Relaxed structures: VMoSb4

In VMoSb4, one Sb atom in 24 (next to 2 Mo, 3 Sb and 1 V) was replaced by As or Bi. All runs used one cell of 36 atoms, in which the atoms and the lattice relaxed.

VMoSb4 (Cm), relaxed in N12 (VASP):
{"group": "Cm", "cell": {"a": 9.948, "b": 3.501, "c": 7.983, "beta": 120.18}, "sites": [["Mo", "2a", 0.1957, 0.5, 0.6151], ["Sb", "2a", 0.1937, 0.5, 0.2601], ["Sb", "2a", 0.2552, 0, 0.9233], ["Sb", "2a", 0.4445, 0, 0.6966], ["Sb", "2a", 0.4972, 0.5, 0.3426], ["V", "2a", 0.0004, 0, 0.9981]]}

As substituting for Sb (next to 2 Mo, 3 Sb and 1 V) in VMoSb4 (Cm), 1 in 24, relaxed in r2SCAN (our DFT code):
36
Lattice="0.9106 5.4162 6.9663 0.9106 -5.4162 6.9663 10.0055 0 -0.0191" pbc="T T T"
Sb 7.131 0 0.561
Sb 4.333 0 2.073
Mo 6.481 -1.814 2.67
Mo 1.475 0 2.682
Mo 6.481 1.814 2.67
Sb 2.33 -1.823 4.571
Sb 7.339 0 4.558
Sb 2.33 1.823 4.571
Sb 10.068 -3.644 5.128
Sb 5.055 -1.806 5.142
Sb 10.066 0 5.135
Sb 5.055 1.806 5.142
Sb 10.068 3.644 5.128
V 5.883 -3.624 6.967
V 0.912 -1.811 6.983
V 5.908 0 6.966
V 0.912 1.811 6.983
V 5.883 3.624 6.967
Sb 3.041 -3.599 7.541
Sb 8.038 -1.807 7.516
Sb 3.047 0 7.525
Sb 8.038 1.807 7.516
Sb 3.041 3.599 7.541
Sb 10.263 -3.599 9.028
Sb 5.242 -1.8 9.044
Sb 10.238 0 9.021
Sb 5.242 1.8 9.044
Sb 10.263 3.599 9.028
Mo 7.374 0 9.636
Mo 2.408 -1.74 9.686
Mo 2.408 1.74 9.686
Sb 8.222 -1.777 11.545
As 3.165 0 11.522
Sb 8.222 1.777 11.545
Sb 5.836 0 12.083
V 1.855 0 13.923

As substituting for Sb (next to 2 Mo, 3 Sb and 1 V) in VMoSb4 (Cm), 1 in 24, relaxed in PBEsol (our DFT code):
36
Lattice="0.9203 5.3262 6.9143 0.9203 -5.3262 6.9143 9.959 0 0.001" pbc="T T T"
Sb 7.112 0 0.55
Sb 4.309 0 2.09
Mo 6.453 -1.785 2.656
Mo 1.469 0 2.66
Mo 6.453 1.785 2.656
Sb 2.335 -1.795 4.537
Sb 7.32 0 4.536
Sb 2.335 1.795 4.537
Sb 10.023 -3.582 5.111
Sb 5.036 -1.776 5.115
Sb 10.025 0 5.118
Sb 5.036 1.776 5.115
Sb 10.023 3.582 5.111
V 5.875 -3.566 6.931
V 0.926 -1.782 6.934
V 5.898 0 6.929
V 0.926 1.782 6.934
V 5.875 3.566 6.931
Sb 8.025 -1.777 7.45
Sb 3.057 0 7.445
Sb 8.025 1.777 7.45
Sb 3.052 -3.541 7.464
Sb 3.052 3.541 7.464
Sb 10.226 -3.539 9.004
Sb 5.226 -1.769 9.008
Sb 10.198 0 8.992
Sb 5.226 1.769 9.008
Sb 10.226 3.539 9.004
Mo 2.411 -1.706 9.609
Mo 7.355 0 9.568
Mo 2.411 1.706 9.609
As 3.17 0 11.445
Sb 8.211 -1.744 11.472
Sb 8.211 1.744 11.472
Sb 5.823 0 12.006
V 1.882 0 13.824

As substituting for Sb (next to 2 Mo, 3 Sb and 1 V) in VMoSb4 (Cm), 1 in 24, relaxed in N12 (VASP):
36
Lattice="0.931 5.2302 6.8894 0.931 -5.2302 6.8894 9.9036 0 0.0238" pbc="T T T"
Sb 7.078 0 0.55
Sb 4.283 0 2.105
Mo 6.426 -1.752 2.666
Mo 1.469 0 2.66
Mo 6.426 1.752 2.666
Sb 2.345 -1.764 4.532
Sb 7.304 0 4.541
Sb 2.345 1.764 4.532
Sb 9.977 -3.518 5.11
Sb 5.017 -1.742 5.102
Sb 9.979 0 5.117
Sb 5.017 1.742 5.102
Sb 9.977 3.518 5.11
V 5.852 -3.502 6.908
V 10.834 -1.751 6.926
V 5.875 0 6.908
V 10.834 1.751 6.926
V 5.852 3.502 6.908
Sb 3.054 -3.479 7.427
Sb 7.999 -1.746 7.425
Sb 3.056 0 7.408
Sb 7.999 1.746 7.425
Sb 3.054 3.479 7.427
Sb 10.182 -3.475 9.008
Sb 5.211 -1.738 8.998
Sb 10.155 0 8.996
Sb 5.211 1.738 8.998
Sb 10.182 3.475 9.008
Mo 2.422 -1.679 9.583
Mo 7.339 0 9.554
Mo 2.422 1.679 9.583
As 3.188 0 11.413
Sb 8.203 -1.712 11.452
Sb 8.203 1.712 11.452
Sb 5.811 0 11.966
V 1.899 0 13.766

As substituting for Sb (next to 2 Mo, 3 Sb and 1 V) in VMoSb4 (Cm), 1 in 24, relaxed in HSE06 (our DFT code):
36
Lattice="0.9079 5.3447 6.9092 0.9079 -5.3447 6.9092 9.9397 0 -0.0143" pbc="T T T"
Sb 7.081 0 0.545
Sb 4.302 0 2.063
Mo 6.447 -1.79 2.653
Mo 1.473 0 2.658
Mo 6.447 1.79 2.653
Sb 2.325 -1.797 4.539
Sb 7.3 0 4.528
Sb 2.325 1.797 4.539
Sb 10 -3.594 5.093
Sb 5.02 -1.781 5.103
Sb 9.997 0 5.096
Sb 5.02 1.781 5.103
Sb 10 3.594 5.093
V 5.841 -3.575 6.912
V 10.845 -1.786 6.91
V 5.869 0 6.913
V 10.845 1.786 6.91
V 5.841 3.575 6.912
Sb 7.986 -1.784 7.442
Sb 3.03 0 7.45
Sb 7.986 1.784 7.442
Sb 3.021 -3.547 7.462
Sb 3.021 3.547 7.462
Sb 10.194 -3.545 8.965
Sb 5.209 -1.778 8.979
Sb 10.173 0 8.962
Sb 5.209 1.778 8.979
Sb 10.194 3.545 8.965
Mo 2.404 -1.721 9.611
Mo 7.338 0 9.562
Mo 2.404 1.721 9.611
As 3.163 0 11.436
Sb 8.182 -1.753 11.459
Sb 8.182 1.753 11.459
Sb 5.799 0 11.987
V 1.839 0 13.817

Bi substituting for Sb (next to 2 Mo, 3 Sb and 1 V) in VMoSb4 (Cm), 1 in 24, relaxed in r2SCAN (our DFT code):
36
Lattice="0.925 5.4478 6.9935 0.925 -5.4478 6.9935 10.074 0 -0.0074" pbc="T T T"
V 10.04 0 0.033
Sb 7.174 0 0.573
Sb 4.361 0 2.079
Mo 6.513 -1.812 2.69
Mo 1.48 0 2.693
Mo 6.513 1.812 2.69
Sb 2.337 -1.809 4.591
Sb 7.372 0 4.592
Sb 2.337 1.809 4.591
Sb 10.127 -3.627 5.17
Sb 5.087 -1.817 5.175
Sb 10.12 0 5.17
Sb 5.087 1.817 5.175
Sb 10.127 3.627 5.17
V 5.965 -3.625 7.012
V 10.982 -1.815 7.001
V 5.95 0 7.012
V 10.982 1.815 7.001
V 5.965 3.625 7.012
Sb 3.058 -3.638 7.57
Sb 8.101 -1.816 7.567
Sb 3.055 0 7.571
Sb 8.101 1.816 7.567
Sb 3.058 3.638 7.57
Sb 10.314 -3.637 9.068
Sb 5.287 -1.82 9.066
Sb 10.327 0 9.071
Sb 5.287 1.82 9.066
Sb 10.314 3.637 9.068
Mo 2.389 -1.848 9.66
Mo 7.455 0 9.68
Mo 2.389 1.848 9.66
Sb 8.319 -1.834 11.573
Bi 3.326 0 11.578
Sb 8.319 1.834 11.573
Sb 6.101 0 12.184

Bi substituting for Sb (next to 2 Mo, 3 Sb and 1 V) in VMoSb4 (Cm), 1 in 24, relaxed in PBEsol (our DFT code):
36
Lattice="0.9362 5.3602 6.9401 0.9362 -5.3602 6.9401 10.0224 0 0.0157" pbc="T T T"
V 9.993 0 0.061
Sb 7.148 0 0.559
Sb 4.334 0 2.096
Mo 6.48 -1.783 2.676
Mo 1.474 0 2.666
Mo 6.48 1.783 2.676
Sb 2.34 -1.779 4.558
Sb 7.35 0 4.569
Sb 2.34 1.779 4.558
Sb 10.082 -3.57 5.157
Sb 5.067 -1.788 5.15
Sb 10.074 0 5.156
Sb 5.067 1.788 5.15
Sb 10.082 3.57 5.157
V 5.955 -3.565 6.975
V 10.947 -1.786 6.976
V 5.94 0 6.975
V 10.947 1.786 6.976
V 5.955 3.565 6.975
Sb 3.072 -3.579 7.492
Sb 8.088 -1.787 7.502
Sb 3.068 0 7.495
Sb 8.088 1.787 7.502
Sb 3.072 3.579 7.492
Sb 10.272 -3.578 9.043
Sb 5.271 -1.791 9.031
Sb 10.286 0 9.047
Sb 5.271 1.791 9.031
Sb 10.272 3.578 9.043
Mo 2.393 -1.82 9.583
Mo 7.433 0 9.613
Mo 2.393 1.82 9.583
Sb 8.308 -1.805 11.497
Bi 3.342 0 11.489
Sb 8.308 1.805 11.497
Sb 6.09 0 12.106

Bi substituting for Sb (next to 2 Mo, 3 Sb and 1 V) in VMoSb4 (Cm), 1 in 24, relaxed in N12 (VASP):
36
Lattice="0.9477 5.2642 6.9189 0.9477 -5.2642 6.9189 9.9758 0 0.0383" pbc="T T T"
V 9.937 0 0.079
Sb 7.117 0 0.56
Sb 4.312 0 2.114
Mo 6.458 -1.752 2.688
Mo 1.476 0 2.665
Mo 6.458 1.752 2.688
Sb 2.349 -1.745 4.552
Sb 7.335 0 4.576
Sb 2.349 1.745 4.552
Sb 5.048 -1.757 5.141
Sb 5.048 1.757 5.141
Sb 10.041 -3.506 5.159
Sb 10.031 0 5.157
Sb 10.041 3.506 5.159
V 5.94 -3.501 6.958
V 10.907 -1.753 6.968
V 5.925 0 6.956
V 10.907 1.753 6.968
V 5.94 3.501 6.958
Sb 3.077 -3.513 7.464
Sb 8.07 -1.754 7.481
Sb 3.073 0 7.464
Sb 8.07 1.754 7.481
Sb 3.077 3.513 7.464
Sb 5.262 -1.759 9.024
Sb 5.262 1.759 9.024
Sb 10.237 -3.514 9.051
Sb 10.252 0 9.053
Sb 10.237 3.514 9.051
Mo 2.403 -1.789 9.56
Mo 7.424 0 9.603
Mo 2.403 1.789 9.56
Sb 8.308 -1.775 11.481
Bi 3.371 0 11.468
Sb 8.308 1.775 11.481
Sb 6.096 0 12.078

Bi substituting for Sb (next to 2 Mo, 3 Sb and 1 V) in VMoSb4 (Cm), 1 in 24, relaxed in HSE06 (our DFT code):
36
Lattice="0.9219 5.3741 6.9373 0.9219 -5.3741 6.9373 10.0089 0 -0.0032" pbc="T T T"
V 9.968 0 0.034
Sb 7.124 0 0.556
Sb 4.331 0 2.072
Mo 6.483 -1.788 2.674
Mo 1.482 0 2.676
Mo 6.483 1.788 2.674
Sb 2.333 -1.786 4.561
Sb 7.336 0 4.563
Sb 2.333 1.786 4.561
Sb 10.059 -3.579 5.132
Sb 5.052 -1.793 5.135
Sb 10.053 0 5.133
Sb 5.052 1.793 5.135
Sb 10.059 3.579 5.132
V 10.907 -1.792 6.949
V 10.907 1.792 6.949
V 5.921 -3.577 6.957
V 5.906 0 6.955
V 5.921 3.577 6.957
Sb 3.039 -3.589 7.497
Sb 8.049 -1.792 7.494
Sb 3.036 0 7.494
Sb 8.049 1.792 7.494
Sb 3.039 3.589 7.497
Sb 10.249 -3.589 9.006
Sb 5.254 -1.795 9.001
Sb 10.259 0 9.006
Sb 5.254 1.795 9.001
Sb 10.249 3.589 9.006
Mo 2.387 -1.818 9.586
Mo 7.419 0 9.608
Mo 2.387 1.818 9.586
Sb 8.278 -1.808 11.489
Bi 3.317 0 11.494
Sb 8.278 1.808 11.489
Sb 6.059 0 12.087
